Relaxed structures from a DFT study of the reaction SiH2Cl* → SiH2* + Cl* (further dissociation; following SiH2Cl2 → SiH2Cl* + Cl*; the grafted Si is bonded to three Cu of the surface) on bare Cu(111)

They can include metastable forms and reference structures, such as a clean host or a free molecule. Learned potentials proposed many of the starting structures, and made any amorphous part.

A slab (Cl2Cu64H2Si), relaxed in r2SCAN+rVV10 with the first 32 atoms held:
69
Lattice="10.07 0 0 -5.035 8.7209 0 0 0 22.5" pbc="T T F"
Cu 0 1.454 6
Cu 2.518 1.454 6
Cu 5.035 1.454 6
Cu 7.553 1.454 6
Cu -1.259 3.634 6
Cu 1.259 3.634 6
Cu 3.776 3.634 6
Cu 6.294 3.634 6
Cu -2.517 5.814 6
Cu 0 5.814 6
Cu 2.517 5.814 6
Cu 5.035 5.814 6
Cu -3.776 7.994 6
Cu -1.259 7.994 6
Cu 1.259 7.994 6
Cu 3.776 7.994 6
Cu 1.259 0.727 8.056
Cu 3.776 0.727 8.056
Cu 6.294 0.727 8.056
Cu 8.811 0.727 8.056
Cu 0 2.907 8.056
Cu 2.517 2.907 8.056
Cu 5.035 2.907 8.056
Cu 7.552 2.907 8.056
Cu -1.259 5.087 8.056
Cu 1.259 5.087 8.056
Cu 3.776 5.087 8.056
Cu 6.294 5.087 8.056
Cu -2.518 7.267 8.056
Cu 0 7.267 8.056
Cu 2.518 7.267 8.056
Cu 5.035 7.267 8.056
Cu 2.515 0.016 10.105
Cu 5.036 0.021 10.112
Cu 7.545 0.003 10.088
Cu 10.062 0.003 10.092
Cu 1.258 2.188 10.098
Cu 3.785 2.172 10.096
Cu 6.276 2.2 10.146
Cu 8.8 2.187 10.081
Cu -0.003 4.367 10.093
Cu 2.512 4.363 10.089
Cu 5.02 4.36 10.129
Cu 7.537 4.368 10.104
Cu -1.282 6.533 10.107
Cu 1.251 6.549 10.077
Cu 3.786 6.532 10.122
Cu 6.286 6.534 10.11
Cu 7.577 1.443 12.118
Cu -0.017 1.46 12.12
Cu -1.239 3.622 12.103
Cu 3.699 3.613 12.144
Cu 1.228 3.652 12.142
Cu 0.012 5.821 12.12
Cu 2.494 5.819 12.123
Cu -3.791 8.03 12.097
Cu -1.257 7.99 12.102
Cu 1.272 7.978 12.12
Cu 3.764 8.007 12.13
Cu 5.065 1.42 12.239
Cu 2.489 1.475 12.159
Cu 6.3 3.615 12.177
Cu -2.473 5.847 12.172
Cu 4.978 5.841 12.19
H 5.146 1.378 13.999
Cl 6.336 5.136 14.005
Si 3.839 2.265 14.088
Cl 2.496 0.986 15.082
H 4.201 3.26 15.124

A slab (Cl2Cu64H2Si), relaxed in r2SCAN+rVV10 with the first 32 atoms held:
69
Lattice="10.07 0 0 -5.035 8.7209 0 0 0 22.5" pbc="T T F"
Cu 0 1.454 6
Cu 2.518 1.454 6
Cu 5.035 1.454 6
Cu 7.553 1.454 6
Cu -1.259 3.634 6
Cu 1.259 3.634 6
Cu 3.776 3.634 6
Cu 6.294 3.634 6
Cu -2.517 5.814 6
Cu 0 5.814 6
Cu 2.517 5.814 6
Cu 5.035 5.814 6
Cu -3.776 7.994 6
Cu -1.259 7.994 6
Cu 1.259 7.994 6
Cu 3.776 7.994 6
Cu 1.259 0.727 8.056
Cu 3.776 0.727 8.056
Cu 6.294 0.727 8.056
Cu 8.811 0.727 8.056
Cu 0 2.907 8.056
Cu 2.517 2.907 8.056
Cu 5.035 2.907 8.056
Cu 7.552 2.907 8.056
Cu -1.259 5.087 8.056
Cu 1.259 5.087 8.056
Cu 3.776 5.087 8.056
Cu 6.294 5.087 8.056
Cu -2.518 7.267 8.056
Cu 0 7.267 8.056
Cu 2.518 7.267 8.056
Cu 5.035 7.267 8.056
Cu 2.515 0.005 10.092
Cu 5.025 0.004 10.091
Cu 7.545 0.022 10.12
Cu 10.064 0.003 10.093
Cu 1.266 2.18 10.103
Cu 3.774 2.204 10.09
Cu 6.28 2.18 10.13
Cu 8.796 2.187 10.112
Cu 5.035 4.348 10.147
Cu -0.023 4.353 10.113
Cu 2.527 4.361 10.112
Cu 7.546 4.354 10.105
Cu -1.263 6.546 10.094
Cu 1.254 6.54 10.078
Cu 3.768 6.543 10.088
Cu 6.288 6.539 10.084
Cu 0.021 1.437 12.102
Cu 2.53 1.431 12.148
Cu 4.975 1.416 12.141
Cu 1.246 3.646 12.112
Cu 0.001 5.832 12.121
Cu 2.499 5.85 12.118
Cu -2.527 5.851 12.105
Cu 5.03 5.857 12.12
Cu -3.783 7.995 12.126
Cu -1.269 7.975 12.146
Cu 1.24 7.985 12.119
Cu 3.775 7.993 12.127
Cu 7.539 1.403 12.185
Cu -1.221 3.665 12.176
Cu 3.756 3.694 12.233
Cu 6.269 3.664 12.174
Cl 7.572 2.918 14.002
H 3.828 3.796 13.975
Si 3.625 2.227 14.089
H 4.726 1.844 15.007
Cl 1.903 2.078 15.265

A slab (Cl2Cu64H2Si), relaxed in r2SCAN+rVV10 with the first 32 atoms held:
69
Lattice="10.07 0 0 -5.035 8.7209 0 0 0 22.5" pbc="T T F"
Cu 0 1.454 6
Cu 2.518 1.454 6
Cu 5.035 1.454 6
Cu 7.552 1.454 6
Cu -1.259 3.634 6
Cu 1.259 3.634 6
Cu 3.776 3.634 6
Cu 6.294 3.634 6
Cu -2.518 5.814 6
Cu 0 5.814 6
Cu 2.518 5.814 6
Cu 5.035 5.814 6
Cu -3.776 7.994 6
Cu -1.259 7.994 6
Cu 1.259 7.994 6
Cu 3.776 7.994 6
Cu 1.259 0.727 8.056
Cu 3.776 0.727 8.056
Cu 6.294 0.727 8.056
Cu 8.811 0.727 8.056
Cu 0 2.907 8.056
Cu 2.518 2.907 8.056
Cu 5.035 2.907 8.056
Cu 7.552 2.907 8.056
Cu -1.259 5.087 8.056
Cu 1.259 5.087 8.056
Cu 3.776 5.087 8.056
Cu 6.294 5.087 8.056
Cu -2.518 7.267 8.056
Cu 0 7.267 8.056
Cu 2.518 7.267 8.056
Cu 5.035 7.267 8.056
Cu 2.514 0.002 10.087
Cu 5.032 0.003 10.084
Cu 7.546 0.018 10.105
Cu 10.059 0.014 10.098
Cu 1.244 2.183 10.095
Cu 3.774 2.185 10.082
Cu 6.303 2.197 10.141
Cu 8.795 2.179 10.082
Cu -2.517 4.36 10.126
Cu -0.008 4.36 10.094
Cu 2.508 4.364 10.086
Cu 5.037 4.368 10.104
Cu -1.281 6.534 10.116
Cu 1.257 6.547 10.076
Cu 3.785 6.533 10.109
Cu 6.288 6.532 10.105
Cu 5.006 1.444 12.108
Cu 2.512 1.458 12.121
Cu -1.217 3.61 12.148
Cu 1.269 3.644 12.132
Cu 3.738 3.62 12.101
Cu 0.01 5.821 12.114
Cu 2.492 5.818 12.119
Cu -3.781 8.034 12.093
Cu -1.26 8.011 12.118
Cu 1.244 7.985 12.109
Cu 3.766 7.991 12.109
Cu 7.553 1.441 12.211
Cu -0.005 1.467 12.166
Cu 6.272 3.609 12.165
Cu -2.479 5.847 12.175
Cu 4.979 5.845 12.171
Cl 6.267 5.103 13.994
Si -1.025 2.251 14.188
Cl 7.246 1.259 14.807
H -1.194 3.603 14.792
H 0.015 1.569 15.003

A slab (Cl2Cu64H2Si), relaxed in r2SCAN+rVV10 with the first 32 atoms held:
69
Lattice="10.07 0 0 -5.035 8.7209 0 0 0 22.5" pbc="T T F"
Cu 0 1.454 6
Cu 2.518 1.454 6
Cu 5.035 1.454 6
Cu 7.553 1.454 6
Cu -1.259 3.634 6
Cu 1.259 3.634 6
Cu 3.776 3.634 6
Cu 6.294 3.634 6
Cu -2.517 5.814 6
Cu 0 5.814 6
Cu 2.517 5.814 6
Cu 5.035 5.814 6
Cu -3.776 7.994 6
Cu -1.259 7.994 6
Cu 1.259 7.994 6
Cu 3.776 7.994 6
Cu 1.259 0.727 8.056
Cu 3.776 0.727 8.056
Cu 6.294 0.727 8.056
Cu 8.811 0.727 8.056
Cu 0 2.907 8.056
Cu 2.517 2.907 8.056
Cu 5.035 2.907 8.056
Cu 7.552 2.907 8.056
Cu -1.259 5.087 8.056
Cu 1.259 5.087 8.056
Cu 3.776 5.087 8.056
Cu 6.294 5.087 8.056
Cu -2.518 7.267 8.056
Cu 0 7.267 8.056
Cu 2.518 7.267 8.056
Cu 5.035 7.267 8.056
Cu 2.514 0.001 10.097
Cu 5.023 0.013 10.123
Cu 7.543 0.005 10.083
Cu 10.064 0.007 10.093
Cu 1.263 2.178 10.097
Cu 3.782 2.179 10.101
Cu 6.276 2.195 10.14
Cu 8.804 2.185 10.083
Cu -0.006 4.366 10.086
Cu 2.509 4.36 10.089
Cu 5.034 4.365 10.118
Cu 7.544 4.366 10.1
Cu -1.283 6.546 10.131
Cu 1.25 6.546 10.079
Cu 3.785 6.534 10.122
Cu 6.287 6.536 10.117
Cu 7.577 1.444 12.115
Cu -0.015 1.46 12.133
Cu -1.232 3.621 12.102
Cu 1.241 3.646 12.132
Cu 3.723 3.641 12.104
Cu 0.01 5.813 12.114
Cu 2.49 5.818 12.126
Cu -3.811 8.03 12.106
Cu 1.273 7.98 12.108
Cu 3.758 8.011 12.131
Cu 2.477 1.47 12.155
Cu 5.067 1.46 12.221
Cu 6.305 3.614 12.166
Cu -2.491 5.83 12.17
Cu 4.973 5.846 12.192
Cu -1.276 7.994 12.177
H 5.193 1.508 13.956
Cl 6.276 5.085 14.007
Si 3.639 1.216 14.097
Cl -1.358 7.994 14.94
H 3.296 2.087 15.247

A slab (Cl2Cu64H2Si), relaxed in r2SCAN+rVV10 with the first 32 atoms held:
69
Lattice="10.07 0 0 -5.035 8.7209 0 0 0 22.5" pbc="T T F"
Cu 0 1.454 6
Cu 2.518 1.454 6
Cu 5.035 1.454 6
Cu 7.553 1.454 6
Cu -1.259 3.634 6
Cu 1.259 3.634 6
Cu 3.776 3.634 6
Cu 6.294 3.634 6
Cu -2.517 5.814 6
Cu 0 5.814 6
Cu 2.517 5.814 6
Cu 5.035 5.814 6
Cu -3.776 7.994 6
Cu -1.259 7.994 6
Cu 1.259 7.994 6
Cu 3.776 7.994 6
Cu 1.259 0.727 8.056
Cu 3.776 0.727 8.056
Cu 6.294 0.727 8.056
Cu 8.811 0.727 8.056
Cu 0 2.907 8.056
Cu 2.517 2.907 8.056
Cu 5.035 2.907 8.056
Cu 7.552 2.907 8.056
Cu -1.259 5.087 8.056
Cu 1.259 5.087 8.056
Cu 3.776 5.087 8.056
Cu 6.294 5.087 8.056
Cu -2.518 7.267 8.056
Cu 0 7.267 8.056
Cu 2.518 7.267 8.056
Cu 5.035 7.267 8.056
Cu -0.001 0.004 10.083
Cu 5.031 0.013 10.14
Cu 1.254 2.178 10.075
Cu 3.78 2.177 10.088
Cu 6.279 2.201 10.136
Cu 8.803 2.181 10.073
Cu 0.003 4.379 10.117
Cu 2.508 4.361 10.08
Cu 5.031 4.366 10.119
Cu 7.545 4.366 10.104
Cu -1.267 6.55 10.136
Cu 3.79 6.533 10.118
Cu 6.294 6.537 10.108
Cu 1.246 6.552 10.093
Cu -2.503 8.711 10.109
Cu 2.492 8.712 10.11
Cu -0.026 1.449 12.123
Cu 2.433 1.424 12.116
Cu 7.585 1.451 12.116
Cu -1.241 3.597 12.097
Cu 1.256 3.61 12.141
Cu 3.732 3.675 12.125
Cu -2.497 5.83 12.143
Cu 2.524 5.813 12.096
Cu -3.813 8.017 12.108
Cu 3.779 8.008 12.123
Cu 5.091 1.471 12.201
Cu 6.304 3.628 12.193
Cu 0.015 5.749 12.16
Cu 4.994 5.85 12.2
Cu -1.308 8.04 12.223
Cu 1.308 8.001 12.18
H 5.073 1.512 13.915
Si 3.619 2.176 13.854
Cl 6.393 5.192 14.026
Cl 0.044 7.139 14.002
H 3.365 2.326 15.31

A slab (Cl2Cu64H2Si), relaxed in r2SCAN+rVV10 with the first 32 atoms held:
69
Lattice="10.07 0 0 -5.035 8.7209 0 0 0 22.5" pbc="T T F"
Cu 0 1.454 6
Cu 2.518 1.454 6
Cu 5.035 1.454 6
Cu 7.553 1.454 6
Cu -1.259 3.634 6
Cu 1.259 3.634 6
Cu 3.776 3.634 6
Cu 6.294 3.634 6
Cu -2.517 5.814 6
Cu 0 5.814 6
Cu 2.517 5.814 6
Cu 5.035 5.814 6
Cu -3.776 7.994 6
Cu -1.259 7.994 6
Cu 1.259 7.994 6
Cu 3.776 7.994 6
Cu 1.259 0.727 8.056
Cu 3.776 0.727 8.056
Cu 6.294 0.727 8.056
Cu 8.811 0.727 8.056
Cu 0 2.907 8.056
Cu 2.517 2.907 8.056
Cu 5.035 2.907 8.056
Cu 7.552 2.907 8.056
Cu -1.259 5.087 8.056
Cu 1.259 5.087 8.056
Cu 3.776 5.087 8.056
Cu 6.294 5.087 8.056
Cu -2.518 7.267 8.056
Cu 0 7.267 8.056
Cu 2.518 7.267 8.056
Cu 5.035 7.267 8.056
Cu 0.005 0 10.092
Cu 2.515 0.006 10.067
Cu 5.03 0.013 10.095
Cu -1.263 2.201 10.105
Cu 1.252 2.175 10.085
Cu 3.785 2.185 10.135
Cu 6.281 2.188 10.131
Cu -0.013 4.364 10.097
Cu 2.529 4.352 10.108
Cu 5.026 4.362 10.12
Cu 7.541 4.361 10.119
Cu -3.767 6.534 10.144
Cu -1.267 6.535 10.097
Cu 1.233 6.533 10.105
Cu 3.786 6.538 10.098
Cu 2.511 8.718 10.083
Cu -0.019 1.441 12.119
Cu 7.574 1.429 12.114
Cu 2.441 1.481 12.14
Cu 1.253 3.625 12.097
Cu 2.504 5.828 12.099
Cu -3.79 8.026 12.143
Cu -1.272 7.967 12.1
Cu 1.268 7.982 12.128
Cu 3.765 8.008 12.119
Cu 5.099 1.439 12.205
Cu -1.257 3.576 12.17
Cu 3.725 3.622 12.219
Cu 6.295 3.621 12.157
Cu -2.538 5.843 12.17
Cu 0.039 5.822 12.174
Cu 5.007 5.87 12.173
Si 3.665 0.689 13.86
H 5.071 1.437 13.925
Cl 5.084 4.482 14.022
Cl -1.257 5.032 13.996
H 3.432 0.469 15.311

A slab (Cl2Cu64H2Si), relaxed in r2SCAN+rVV10 with the first 32 atoms held:
69
Lattice="10.07 0 0 -5.035 8.7209 0 0 0 22.5" pbc="T T F"
Cu 0 1.454 6
Cu 2.518 1.454 6
Cu 5.035 1.454 6
Cu 7.553 1.454 6
Cu -1.259 3.634 6
Cu 1.259 3.634 6
Cu 3.776 3.634 6
Cu 6.294 3.634 6
Cu -2.517 5.814 6
Cu 0 5.814 6
Cu 2.517 5.814 6
Cu 5.035 5.814 6
Cu -3.776 7.994 6
Cu -1.259 7.994 6
Cu 1.259 7.994 6
Cu 3.776 7.994 6
Cu 1.259 0.727 8.056
Cu 3.776 0.727 8.056
Cu 6.294 0.727 8.056
Cu 8.811 0.727 8.056
Cu 0 2.907 8.056
Cu 2.517 2.907 8.056
Cu 5.035 2.907 8.056
Cu 7.552 2.907 8.056
Cu -1.259 5.087 8.056
Cu 1.259 5.087 8.056
Cu 3.776 5.087 8.056
Cu 6.294 5.087 8.056
Cu -2.518 7.267 8.056
Cu 0 7.267 8.056
Cu 2.518 7.267 8.056
Cu 5.035 7.267 8.056
Cu -0.001 0.005 10.09
Cu 5.016 0.001 10.126
Cu 7.544 0 10.08
Cu -1.265 2.191 10.076
Cu 1.246 2.178 10.066
Cu 3.79 2.191 10.12
Cu 6.286 2.192 10.117
Cu 2.534 4.342 10.12
Cu -0.005 4.376 10.094
Cu 5.018 4.353 10.139
Cu 7.538 4.375 10.11
Cu 1.239 6.531 10.097
Cu 3.782 6.533 10.1
Cu 6.293 6.531 10.128
Cu -1.266 6.559 10.125
Cu -2.514 8.717 10.092
Cu 7.597 1.445 12.114
Cu -0.033 1.457 12.121
Cu 2.413 1.478 12.087
Cu -1.248 3.606 12.101
Cu 1.238 3.627 12.118
Cu 2.503 5.808 12.102
Cu -3.823 8.024 12.116
Cu 1.294 7.976 12.104
Cu 3.761 8.005 12.12
Cu 5.147 1.425 12.174
Cu 6.328 3.626 12.167
Cu -2.537 5.827 12.152
Cu 0.035 5.801 12.168
Cu 4.993 5.855 12.166
Cu 3.721 3.575 12.295
Cu -1.293 8.031 12.262
Si 3.644 1.127 13.87
H 5.187 1.523 13.881
Cl 5.193 4.548 14.041
Cl -1.265 6.161 14.058
H 3.41 0.993 15.331

A slab (Cl2Cu64H2Si), relaxed in r2SCAN+rVV10 with the first 32 atoms held:
69
Lattice="10.07 0 0 -5.035 8.7209 0 0 0 22.5" pbc="T T F"
Cu 0 1.454 6
Cu 2.518 1.454 6
Cu 5.035 1.454 6
Cu 7.552 1.454 6
Cu -1.259 3.634 6
Cu 1.259 3.634 6
Cu 3.776 3.634 6
Cu 6.294 3.634 6
Cu -2.518 5.814 6
Cu 0 5.814 6
Cu 2.518 5.814 6
Cu 5.035 5.814 6
Cu -3.776 7.994 6
Cu -1.259 7.994 6
Cu 1.259 7.994 6
Cu 3.776 7.994 6
Cu 1.259 0.727 8.056
Cu 3.776 0.727 8.056
Cu 6.294 0.727 8.056
Cu 8.811 0.727 8.056
Cu 0 2.907 8.056
Cu 2.518 2.907 8.056
Cu 5.035 2.907 8.056
Cu 7.552 2.907 8.056
Cu -1.259 5.087 8.056
Cu 1.259 5.087 8.056
Cu 3.776 5.087 8.056
Cu 6.294 5.087 8.056
Cu -2.518 7.267 8.056
Cu 0 7.267 8.056
Cu 2.518 7.267 8.056
Cu 5.035 7.267 8.056
Cu -0.002 0.006 10.081
Cu 2.516 0.004 10.076
Cu 5.035 0 10.061
Cu 7.545 0 10.078
Cu -1.263 2.2 10.113
Cu 1.26 2.174 10.093
Cu 3.774 2.19 10.116
Cu 6.279 2.188 10.118
Cu -0.014 4.364 10.096
Cu 2.525 4.355 10.107
Cu 5.029 4.362 10.115
Cu 7.54 4.359 10.119
Cu -1.265 6.543 10.104
Cu 1.237 6.538 10.113
Cu 3.787 6.54 10.097
Cu 6.296 6.533 10.134
Cu -0.012 1.447 12.123
Cu 7.557 1.433 12.121
Cu 1.261 3.624 12.095
Cu 2.504 5.839 12.099
Cu -3.792 8.035 12.123
Cu -1.244 8.016 12.1
Cu 1.269 8.009 12.143
Cu 3.766 8.015 12.11
Cu 5.056 1.399 12.15
Cu 2.465 1.461 12.178
Cu -1.259 3.583 12.172
Cu 3.734 3.626 12.191
Cu 6.284 3.592 12.156
Cu 0.042 5.834 12.168
Cu -2.537 5.859 12.15
Cu 5.014 5.874 12.169
Si 3.722 0.782 13.987
Cl 5.067 4.438 14
Cl -1.27 5.093 13.978
H -1.542 8.22 14.729
H 4.07 1.767 15.049
